Relaxed surfaces of NiOsSb4 (P21)

Miller indices refer to the conventional cell with roughly a = 6.7 Å, b = 6.6 Å, c = 6.7 Å, beta = 117.4°. A slab's termination, or an adsorbate's site, needn't be the most stable one. Unless it was free, the lattice is the bulk crystal's, which may come from another functional.

A (001) slab with H added as an adsorbate (1 H, 4 Ni, 4 Os and 16 Sb atoms), relaxed in r2SCAN with the first 12 atoms held:
25
Lattice="6.5466 0 0 0 6.7029 0 0 0 24.5869" pbc="T T F"
Sb 4.267 1.086 6.033
Sb 5.648 4.36 6.304
Os 3.359 5.471 6.762
Ni 6.494 2.075 6.939
Sb 2.354 3.075 6.969
Sb 0.966 6.46 7.101
Sb 4.164 6.31 9.007
Sb 5.573 2.962 9.099
Os 6.538 0.562 9.445
Ni 3.219 3.932 9.41
Sb 2.359 1.547 10.113
Sb 0.886 4.879 10.209
Sb 4.161 4.109 11.871
Sb 5.637 0.739 11.986
Os 3.257 1.722 12.652
Ni 6.489 5.061 12.676
Sb 2.301 6.025 12.98
Sb 0.88 2.681 13.097
Sb 4.197 2.639 14.95
Ni 3.205 0.307 15.135
Sb 5.596 6.028 15.112
Os 0.018 3.679 15.392
Sb 2.346 4.715 15.78
Sb 1.024 1.292 15.942
H 6.11 3.588 16.958

A (001) slab with O added as an adsorbate (4 Ni, 1 O, 4 Os and 16 Sb atoms), relaxed in r2SCAN with the first 12 atoms held:
25
Lattice="6.5466 0 0 0 6.7029 0 0 0 24.5869" pbc="T T F"
Sb 4.267 1.086 6.033
Sb 5.648 4.36 6.304
Os 3.359 5.471 6.762
Ni 6.494 2.075 6.939
Sb 2.354 3.075 6.969
Sb 0.966 6.46 7.101
Sb 4.164 6.31 9.007
Sb 5.573 2.962 9.099
Os 6.538 0.562 9.445
Ni 3.219 3.932 9.41
Sb 2.359 1.547 10.113
Sb 0.886 4.879 10.209
Sb 5.642 0.881 11.949
Sb 4.154 4.174 11.873
Ni 6.485 5.134 12.601
Os 3.264 1.793 12.65
Sb 2.299 6.073 12.962
Sb 0.886 2.76 13.252
Sb 5.604 5.97 14.864
Sb 4.067 2.559 15.039
Ni 3.183 0.196 15.094
Os 6.454 3.624 15.904
Sb 0.986 1.127 16.031
Sb 2.383 4.672 16.087
O 5.875 3.792 17.507

A (001) slab with O added as an adsorbate (4 Ni, 1 O, 4 Os and 16 Sb atoms), relaxed in r2SCAN with the first 12 atoms held:
25
Lattice="6.5466 0 0 0 6.7029 0 0 0 24.5869" pbc="T T F"
Sb 4.267 1.086 6.033
Sb 5.648 4.36 6.304
Os 3.359 5.471 6.762
Ni 6.494 2.075 6.939
Sb 2.354 3.075 6.969
Sb 0.966 6.46 7.101
Sb 4.164 6.31 9.007
Sb 5.573 2.962 9.099
Os 6.538 0.562 9.445
Ni 3.219 3.932 9.41
Sb 2.359 1.547 10.113
Sb 0.886 4.879 10.209
Sb 4.16 4.132 11.886
Sb 5.648 0.76 11.975
Os 3.27 1.752 12.654
Ni 6.495 5.071 12.675
Sb 2.293 6.05 12.973
Sb 0.914 2.71 13.083
Sb 4.358 2.338 14.978
Ni 3.215 0.13 15.129
Sb 5.589 5.862 15.075
Os 0.097 3.491 15.335
Sb 2.197 4.787 15.994
Sb 0.937 1.18 16.111
O 3.521 3.422 16.431

A (001) slab with O added as an adsorbate (4 Ni, 1 O, 4 Os and 16 Sb atoms), relaxed in r2SCAN with the first 12 atoms held:
25
Lattice="6.5466 0 0 0 6.7029 0 0 0 24.5869" pbc="T T F"
Sb 4.267 1.086 6.033
Sb 5.648 4.36 6.304
Os 3.359 5.471 6.762
Ni 6.494 2.075 6.939
Sb 2.354 3.075 6.969
Sb 0.966 6.46 7.101
Sb 4.164 6.31 9.007
Sb 5.573 2.962 9.099
Os 6.538 0.562 9.445
Ni 3.219 3.932 9.41
Sb 2.359 1.547 10.113
Sb 0.886 4.879 10.209
Sb 4.176 4.137 11.851
Sb 5.631 0.788 11.972
Ni 6.508 5.072 12.641
Os 3.263 1.773 12.652
Sb 2.338 6.045 12.956
Sb 0.888 2.69 13.168
Sb 5.663 5.991 14.938
Sb 4.098 2.712 15.004
Ni 3.26 0.16 15.06
Os 6.538 3.579 15.346
Sb 2.233 4.752 15.892
O 2.93 1.54 16.357
Sb 0.864 1.448 16.514

A (001) slab (4 Ni, 4 Os and 16 Sb atoms), relaxed in r2SCAN with the first 12 atoms held:
24
Lattice="6.5466 0 0 0 6.7029 0 0 0 24.5869" pbc="T T F"
Sb 4.267 1.086 6.033
Sb 5.648 4.36 6.304
Os 3.359 5.471 6.762
Ni 6.494 2.075 6.939
Sb 2.354 3.075 6.969
Sb 0.966 6.46 7.101
Sb 4.164 6.31 9.007
Sb 5.573 2.962 9.099
Os 6.538 0.562 9.445
Ni 3.219 3.932 9.41
Sb 2.359 1.547 10.113
Sb 0.886 4.879 10.209
Sb 4.157 4.148 11.876
Sb 5.631 0.777 11.971
Os 3.265 1.763 12.638
Ni 6.491 5.097 12.672
Sb 2.298 6.067 12.987
Sb 0.89 2.717 13.072
Sb 4.244 2.559 14.988
Ni 3.221 0.244 15.144
Sb 5.626 5.944 15.117
Os 0.09 3.549 15.323
Sb 2.377 4.66 15.78
Sb 0.998 1.231 16.042
